Relaxed structures from a DFT study of one Ca atom on free-standing monolayer 1H-MoS2 with one S vacancy in the upper face

They can include metastable forms and reference structures, such as a clean host or a free molecule. Learned potentials proposed many of the starting structures, and made any amorphous part.

A slab (CaMo27S53), relaxed in r2SCAN+rVV10:
81
Lattice="14.2758 8.2421 0 -14.2758 8.2421 0 0 0 17" pbc="T T F"
S -0.001 0.022 6.452
S -1.598 2.816 6.54
S 1.596 2.816 6.541
S 11.056 8.25 6.54
S -11.058 8.25 6.541
S -1.622 13.726 6.541
S 1.62 13.726 6.541
S -4.763 2.771 6.636
S 4.761 2.771 6.637
S -9.491 5.501 6.621
S -3.178 5.523 6.644
S -0.001 5.548 6.621
S 3.176 5.523 6.644
S 9.489 5.501 6.621
S -7.924 8.265 6.644
S 7.922 8.265 6.644
S -3.177 11.004 6.644
S -0.001 11.007 6.637
S 3.175 11.004 6.644
S -6.336 5.515 6.652
S 6.334 5.515 6.653
S -4.76 8.264 6.662
S -1.591 8.274 6.652
S 1.589 8.274 6.652
S 4.757 8.264 6.662
S -6.352 11.004 6.653
S 6.35 11.003 6.652
Mo -1.574 0.93 7.999
Mo 1.571 0.929 7.999
Mo -0.001 14.691 8
Mo -0.001 3.675 8.125
Mo -11.113 6.438 8.125
Mo 11.112 6.438 8.125
Mo -6.34 3.682 8.205
Mo -3.16 3.671 8.175
Mo 3.158 3.671 8.176
Mo 6.338 3.682 8.206
Mo -7.932 6.431 8.197
Mo -4.755 6.428 8.214
Mo -1.586 6.433 8.197
Mo 1.584 6.433 8.197
Mo 4.753 6.428 8.214
Mo 7.93 6.431 8.197
Mo -9.537 9.176 8.176
Mo -6.352 9.178 8.214
Mo -3.172 9.186 8.214
Mo -0.001 9.187 8.206
Mo 3.17 9.186 8.214
Mo 6.349 9.178 8.214
Mo 9.535 9.176 8.176
Mo -4.76 11.928 8.197
Mo -1.581 11.946 8.176
Mo 1.579 11.946 8.176
Mo 4.758 11.928 8.197
S -1.522 2.666 9.674
S 1.52 2.665 9.675
S -4.736 2.756 9.741
S 4.734 2.756 9.742
S -9.549 5.535 9.725
S -0.001 5.481 9.725
S 9.547 5.535 9.725
S -11.227 8.259 9.675
S 11.224 8.259 9.675
S -0.001 11.039 9.742
S -1.53 13.867 9.675
S 1.528 13.867 9.675
S -6.349 5.514 9.763
S -3.157 5.491 9.752
S 3.155 5.491 9.752
S 6.347 5.514 9.763
S -7.962 8.263 9.753
S -4.76 8.264 9.77
S -1.583 8.262 9.763
S 1.581 8.262 9.763
S 4.757 8.264 9.77
S 7.96 8.263 9.752
S -6.346 11.015 9.763
S -3.159 11.038 9.753
S 3.157 11.038 9.753
S 6.344 11.016 9.763
Ca -0.002 0.026 10.548

A slab (CaMo27S53), relaxed in r2SCAN+rVV10:
81
Lattice="14.2758 8.2421 0 -14.2758 8.2421 0 0 0 17" pbc="T T F"
Ca -1.561 15.565 6.027
S -1.592 2.803 7.748
S -14.196 8.286 7.729
S 11.036 8.274 7.742
S -1.616 13.617 7.722
S 1.625 13.696 7.736
S -4.775 2.771 7.832
S 1.621 2.806 7.765
S 4.763 2.753 7.844
S -9.499 5.488 7.826
S -3.18 5.506 7.845
S 0.006 5.528 7.828
S 3.181 5.513 7.848
S -7.928 8.239 7.849
S -1.594 8.235 7.849
S 7.901 8.246 7.833
S -11.067 8.25 7.774
S -3.199 10.941 7.828
S 0.009 10.948 7.82
S -6.362 10.971 7.849
S 3.183 10.977 7.836
S -4.802 13.708 7.799
S -6.345 5.497 7.857
S 6.328 5.493 7.85
S -4.771 8.228 7.862
S 1.595 8.244 7.851
S 4.754 8.246 7.861
S 6.344 10.99 7.851
Mo -1.537 0.958 9.236
Mo -0.013 14.632 9.188
Mo 1.582 0.968 9.264
Mo 0.008 3.663 9.34
Mo -1.592 11.875 9.349
Mo -3.165 14.627 9.295
Mo 3.151 14.654 9.334
Mo -6.345 3.664 9.405
Mo -3.16 3.655 9.372
Mo 3.168 3.671 9.386
Mo 6.34 3.662 9.406
Mo -7.938 6.409 9.404
Mo -4.76 6.402 9.417
Mo -1.586 6.408 9.399
Mo 1.589 6.416 9.403
Mo 4.757 6.415 9.415
Mo 7.931 6.41 9.383
Mo -6.354 9.15 9.415
Mo -3.18 9.146 9.408
Mo -9.53 9.156 9.383
Mo 0 9.151 9.398
Mo 3.171 9.166 9.412
Mo 6.345 9.16 9.409
Mo 9.514 9.167 9.358
Mo -4.764 11.896 9.381
Mo 1.58 11.914 9.355
Mo 4.755 11.91 9.395
S 11.218 8.232 10.827
S -1.54 13.805 10.838
S -1.525 2.671 10.888
S 1.541 2.698 10.908
S 0.002 5.468 10.935
S -11.208 8.246 10.883
S 7.962 8.243 10.944
S -3.165 11.002 10.943
S -0.004 11.01 10.926
S 3.15 11.021 10.949
S 9.54 10.971 10.938
S -4.718 13.753 10.904
S 1.506 13.827 10.856
S 4.716 13.755 10.931
S 4.74 2.738 10.95
S -6.354 5.489 10.968
S -3.159 5.466 10.956
S 3.165 5.486 10.963
S 6.356 5.498 10.96
S -7.961 8.239 10.962
S -4.764 8.235 10.974
S -1.585 8.236 10.962
S 1.582 8.246 10.965
S 4.759 8.251 10.972
S -6.342 10.993 10.959
S 6.34 10.996 10.962

A slab (CaMo27S53), relaxed in r2SCAN+rVV10:
81
Lattice="14.2758 8.2421 0 -14.2758 8.2421 0 0 0 17" pbc="T T F"
Ca -0.003 14.65 5.986
S -0.003 0.057 7.78
S -1.606 2.786 7.816
S 1.601 2.786 7.816
S -11.056 8.25 7.796
S 11.05 8.25 7.796
S -1.661 13.697 7.795
S 1.657 13.696 7.794
S -4.769 2.758 7.88
S 4.764 2.758 7.88
S -9.475 5.487 7.866
S -6.329 5.495 7.896
S -3.176 5.503 7.889
S -0.003 5.509 7.876
S 3.17 5.503 7.889
S 6.324 5.495 7.896
S 9.47 5.487 7.867
S -7.91 8.243 7.883
S -4.758 8.238 7.903
S -1.594 8.239 7.892
S 1.588 8.239 7.892
S 4.753 8.238 7.903
S 7.904 8.243 7.883
S -6.353 10.985 7.895
S -3.193 10.969 7.881
S -0.003 10.971 7.863
S 3.188 10.969 7.881
S 6.348 10.985 7.895
Mo -12.674 9.154 9.295
Mo 12.668 9.154 9.294
Mo -0.001 14.661 9.27
Mo -0.003 3.648 9.396
Mo -6.343 3.663 9.448
Mo -3.166 3.657 9.423
Mo 3.161 3.657 9.423
Mo 6.338 3.663 9.448
Mo -11.088 6.433 9.375
Mo -7.921 6.412 9.44
Mo -1.585 6.408 9.444
Mo 1.58 6.408 9.444
Mo 7.916 6.412 9.44
Mo 11.083 6.434 9.376
Mo -9.521 9.155 9.413
Mo -0.003 9.161 9.436
Mo 9.515 9.155 9.413
Mo -4.763 11.91 9.438
Mo -1.588 11.906 9.403
Mo 1.582 11.906 9.402
Mo 4.758 11.91 9.437
Mo -4.752 6.408 9.458
Mo 4.747 6.408 9.458
Mo -6.345 9.158 9.455
Mo -3.173 9.16 9.452
Mo 3.168 9.16 9.452
Mo 6.34 9.158 9.455
S -1.546 2.659 10.935
S 1.541 2.659 10.935
S -11.183 8.243 10.932
S 11.178 8.244 10.932
S -1.545 13.83 10.9
S 1.541 13.83 10.901
S -9.539 5.517 10.972
S -6.344 5.493 11.008
S -3.158 5.473 11.003
S -0.003 5.461 10.982
S 3.152 5.473 11.003
S 6.339 5.493 11.009
S 9.534 5.517 10.972
S -7.952 8.244 10.996
S -4.756 8.244 11.014
S -1.581 8.243 11.003
S 1.576 8.243 11.003
S 4.751 8.244 11.014
S 7.946 8.244 10.996
S -9.539 10.975 10.985
S -6.345 10.996 11.005
S -3.158 11.015 10.99
S -0.002 11.019 10.972
S 3.153 11.016 10.99
S 6.34 10.996 11.005
S 9.534 10.975 10.985

A slab (CaMo27S53), relaxed in r2SCAN+rVV10:
81
Lattice="14.2758 8.2421 0 -14.2758 8.2421 0 0 0 17" pbc="T T F"
Ca 0 1.807 6.027
S -1.661 2.818 7.732
S 1.659 2.819 7.732
S -11.057 8.219 7.743
S 11.055 8.219 7.743
S -0.001 16.391 7.727
S -3.198 5.532 7.832
S -0.001 5.548 7.804
S 3.196 5.533 7.832
S -7.921 8.239 7.841
S 7.919 8.239 7.841
S -9.485 10.996 7.827
S -3.184 10.976 7.848
S -0.001 10.977 7.842
S 3.182 10.976 7.848
S 9.483 10.996 7.827
S -4.779 13.717 7.827
S -1.614 13.68 7.766
S 1.612 13.681 7.766
S 4.777 13.717 7.827
S -6.349 5.499 7.851
S 6.347 5.499 7.851
S -4.768 8.25 7.862
S -1.596 8.26 7.85
S 1.594 8.26 7.851
S 4.766 8.251 7.862
S -6.346 10.983 7.854
S 6.343 10.983 7.854
Mo -12.688 9.153 9.21
Mo 12.686 9.153 9.209
Mo -0.001 3.67 9.299
Mo -3.162 14.649 9.336
Mo -0.001 14.619 9.251
Mo 3.159 14.649 9.336
Mo -6.348 3.663 9.402
Mo -3.189 3.675 9.355
Mo 3.188 3.675 9.355
Mo 6.346 3.664 9.402
Mo -7.939 6.41 9.398
Mo -4.766 6.416 9.41
Mo -1.591 6.415 9.384
Mo 1.589 6.416 9.384
Mo 4.764 6.416 9.41
Mo 7.937 6.41 9.398
Mo -9.534 9.154 9.364
Mo -6.356 9.158 9.415
Mo -3.179 9.161 9.416
Mo -0.001 9.16 9.406
Mo 3.177 9.161 9.416
Mo 6.354 9.158 9.415
Mo 9.532 9.154 9.363
Mo -4.761 11.903 9.403
Mo -1.59 11.906 9.382
Mo 1.588 11.906 9.382
Mo 4.759 11.903 9.403
S -1.538 2.671 10.837
S 1.536 2.671 10.837
S -4.734 2.737 10.932
S 4.732 2.737 10.932
S -3.165 5.476 10.945
S -0.001 5.455 10.907
S 3.163 5.476 10.945
S -11.22 8.246 10.865
S 11.218 8.246 10.865
S -0.001 11.008 10.948
S -4.727 13.753 10.933
S -1.544 13.807 10.893
S 1.542 13.807 10.893
S 4.725 13.754 10.933
S -6.355 5.495 10.963
S 6.353 5.495 10.963
S -7.972 8.244 10.952
S -4.768 8.243 10.974
S -1.586 8.234 10.961
S 1.584 8.235 10.961
S 4.766 8.243 10.974
S 7.97 8.244 10.952
S -6.35 10.994 10.967
S -3.166 11.006 10.963
S 3.164 11.007 10.963
S 6.348 10.994 10.967

A slab (CaMo27S53), relaxed in r2SCAN+rVV10:
81
Lattice="14.2758 8.2421 0 -14.2758 8.2421 0 0 0 17" pbc="T T F"
Ca -12.692 9.14 5.986
S -1.623 2.767 7.796
S 1.58 2.812 7.794
S -11.037 8.18 7.794
S 11.056 8.218 7.816
S -1.616 13.683 7.816
S 1.599 13.67 7.796
S -0.055 16.436 7.78
S -6.343 5.473 7.895
S -3.19 5.495 7.883
S -0.021 5.518 7.867
S 3.176 5.501 7.881
S 6.34 5.481 7.892
S -7.91 8.217 7.881
S -4.762 8.227 7.903
S -1.6 8.239 7.896
S 1.582 8.23 7.895
S 4.758 8.222 7.903
S 7.918 8.219 7.889
S 3.178 10.949 7.883
S -9.506 10.98 7.863
S -6.345 10.967 7.892
S -3.184 10.965 7.889
S -0.01 10.958 7.88
S 6.349 10.954 7.896
S 9.499 10.972 7.88
S -4.776 13.71 7.875
S 4.783 13.683 7.867
Mo -12.702 9.135 9.27
Mo 12.678 9.156 9.295
Mo 0.007 14.619 9.295
Mo -3.175 3.644 9.413
Mo -0.034 3.647 9.375
Mo 3.168 3.643 9.402
Mo -7.939 6.387 9.437
Mo -1.599 6.402 9.44
Mo 1.576 6.391 9.437
Mo 7.93 6.389 9.444
Mo -9.523 9.139 9.402
Mo -0.007 9.143 9.448
Mo 9.522 9.134 9.423
Mo -7.938 11.884 9.436
Mo -4.763 11.89 9.444
Mo -1.591 11.897 9.423
Mo 1.583 11.888 9.413
Mo 4.759 11.874 9.44
Mo 7.929 11.882 9.448
Mo -3.165 14.641 9.396
Mo 3.156 14.606 9.375
Mo -4.765 6.393 9.455
Mo 4.753 6.389 9.452
Mo -6.352 9.139 9.452
Mo -3.18 9.148 9.458
Mo 3.168 9.136 9.455
Mo 6.347 9.132 9.458
S 1.523 2.644 10.901
S -1.554 2.66 10.932
S -11.211 8.214 10.9
S 11.196 8.23 10.936
S -1.536 13.799 10.935
S 1.541 13.784 10.932
S -0.015 5.448 10.972
S 3.154 5.447 10.99
S -6.357 5.474 11.005
S -3.17 5.459 10.996
S 6.343 5.468 11.003
S -7.967 8.225 10.99
S -4.768 8.226 11.014
S -1.591 8.227 11.009
S 1.576 8.217 11.005
S 4.755 8.217 11.014
S 7.953 8.219 11.003
S -9.548 10.955 10.972
S -6.355 10.976 11.003
S -3.167 10.996 11.003
S -0.002 10.994 10.985
S 3.156 10.984 10.996
S 6.343 10.968 11.009
S 9.535 10.961 10.985
S -4.735 13.734 10.982
S 4.725 13.723 10.972
